Relaxed crystal structures

BaBi2Mo4O16 (C2/c), relaxed in r2SCAN+rVV10:
{"group": "C2/c", "cell": {"a": 5.277, "b": 12.796, "c": 19.243, "beta": 91.53}, "sites": [["Ba", "4e", 0, 0.0317, 0.25], ["Bi", "8f", 0.0017, 0.1486, 0.4629], ["Mo", "8f", 0.0054, 0.2587, 0.847], ["Mo", "8f", 0.0166, 0.4409, 0.0935], ["O", "8f", 0.1265, 0.4168, 0.3293], ["O", "8f", 0.1318, 0.139, 0.8236], ["O", "8f", 0.15, 0.3279, 0.0484], ["O", "8f", 0.1627, 0.2439, 0.5715], ["O", "8f", 0.2125, 0.3014, 0.7153], ["O", "8f", 0.2385, 0.1483, 0.1379], ["O", "8f", 0.2379, 0.4848, 0.4639], ["O", "8f", 0.24, 0.4562, 0.6084]]}

SrBi2Mo4O16 (C2/c), relaxed in r2SCAN+rVV10:
{"group": "C2/c", "cell": {"a": 5.252, "b": 12.633, "c": 18.835, "beta": 90.66}, "sites": [["Sr", "4e", 0, 0.0314, 0.25], ["Bi", "8f", 0.0026, 0.148, 0.4618], ["Mo", "8f", 0.0112, 0.261, 0.8417], ["Mo", "8f", 0.0103, 0.4418, 0.0966], ["O", "8f", 0.1377, 0.4194, 0.3243], ["O", "8f", 0.1339, 0.1384, 0.8188], ["O", "8f", 0.1459, 0.3273, 0.0511], ["O", "8f", 0.1557, 0.2447, 0.5745], ["O", "8f", 0.2172, 0.3054, 0.7192], ["O", "8f", 0.2329, 0.1446, 0.1405], ["O", "8f", 0.2392, 0.4853, 0.4634], ["O", "8f", 0.2404, 0.4564, 0.6117]]}

BaBi2W4O16 (C2/c), relaxed in r2SCAN+rVV10:
{"group": "C2/c", "cell": {"a": 5.232, "b": 12.826, "c": 19.197, "beta": 92.2}, "sites": [["Ba", "4e", 0, 0.0356, 0.25], ["Bi", "8f", 0.0006, 0.1473, 0.4631], ["W", "8f", 0.0073, 0.2534, 0.8459], ["W", "8f", 0.021, 0.4404, 0.096], ["O", "8f", 0.1393, 0.4191, 0.3279], ["O", "8f", 0.1489, 0.1321, 0.827], ["O", "8f", 0.1469, 0.3282, 0.0472], ["O", "8f", 0.1634, 0.2413, 0.5734], ["O", "8f", 0.2159, 0.2935, 0.7186], ["O", "8f", 0.2409, 0.1508, 0.1382], ["O", "8f", 0.2364, 0.4855, 0.463], ["O", "8f", 0.2363, 0.4516, 0.6096]]}

RaBi2Mo4O16 (C2/c), relaxed in r2SCAN+rVV10:
{"group": "C2/c", "cell": {"a": 5.288, "b": 12.854, "c": 19.543, "beta": 91.73}, "sites": [["Ra", "4e", 0, 0.032, 0.25], ["Bi", "8f", 0.0022, 0.1488, 0.4635], ["Mo", "8f", 0.0051, 0.2575, 0.8501], ["Mo", "8f", 0.0181, 0.4407, 0.0917], ["O", "8f", 0.1238, 0.4161, 0.3323], ["O", "8f", 0.1333, 0.1389, 0.827], ["O", "8f", 0.1509, 0.3283, 0.047], ["O", "8f", 0.1646, 0.2437, 0.5698], ["O", "8f", 0.2075, 0.2993, 0.7125], ["O", "8f", 0.2388, 0.15, 0.1362], ["O", "8f", 0.2379, 0.4845, 0.4643], ["O", "8f", 0.2381, 0.4558, 0.6063]]}

BaMo4Sb2O16 (C2/c), relaxed in r2SCAN+rVV10:
{"group": "C2/c", "cell": {"a": 5.181, "b": 13.083, "c": 19.708, "beta": 92.78}, "sites": [["Ba", "4e", 0, 0.0235, 0.25], ["Sb", "8f", 0.015, 0.143, 0.449], ["Mo", "8f", 0.0055, 0.2646, 0.8427], ["Mo", "8f", 0.0237, 0.4447, 0.0912], ["O", "8f", 0.1104, 0.4281, 0.3315], ["O", "8f", 0.1094, 0.1446, 0.8213], ["O", "8f", 0.1258, 0.3287, 0.0551], ["O", "8f", 0.1728, 0.2588, 0.5813], ["O", "8f", 0.2127, 0.3104, 0.7192], ["O", "8f", 0.2132, 0.1498, 0.138], ["O", "8f", 0.2293, 0.4965, 0.4633], ["O", "8f", 0.2822, 0.4593, 0.6068]]}

BaBi2W2Mo2O16 (C2/c), no spin, relaxed in r2SCAN+rVV10:
{"group": "C2/c", "cell": {"a": 5.241, "b": 12.815, "c": 19.265, "beta": 92.13}, "sites": [["Ba", "4e", 0, 0.0335, 0.25], ["Bi", "8f", 0.0014, 0.1482, 0.4626], ["Mo", "8f", 0.0052, 0.2547, 0.8471], ["W", "8f", 0.0204, 0.4404, 0.0951], ["O", "8f", 0.1352, 0.4185, 0.3283], ["O", "8f", 0.143, 0.1353, 0.8259], ["O", "8f", 0.1487, 0.3277, 0.048], ["O", "8f", 0.1639, 0.2422, 0.5721], ["O", "8f", 0.2137, 0.2961, 0.7161], ["O", "8f", 0.2416, 0.1504, 0.1382], ["O", "8f", 0.2355, 0.4856, 0.4635], ["O", "8f", 0.2409, 0.4536, 0.6093]]}

SrBi2W4O16 (C2/c), relaxed in r2SCAN+rVV10:
{"group": "C2/c", "cell": {"a": 5.22, "b": 12.719, "c": 18.629, "beta": 90.43}, "sites": [["Sr", "4e", 0, 0.0347, 0.25], ["Bi", "8f", 0.0047, 0.148, 0.4621], ["W", "8f", 0.0223, 0.2574, 0.8381], ["W", "8f", 0.012, 0.4422, 0.0987], ["O", "8f", 0.1535, 0.4227, 0.3222], ["O", "8f", 0.1544, 0.1322, 0.8219], ["O", "8f", 0.1376, 0.3278, 0.0496], ["O", "8f", 0.1507, 0.2434, 0.578], ["O", "8f", 0.2188, 0.2968, 0.7243], ["O", "8f", 0.228, 0.1468, 0.1403], ["O", "8f", 0.2379, 0.4871, 0.4626], ["O", "8f", 0.2347, 0.4519, 0.6136]]}
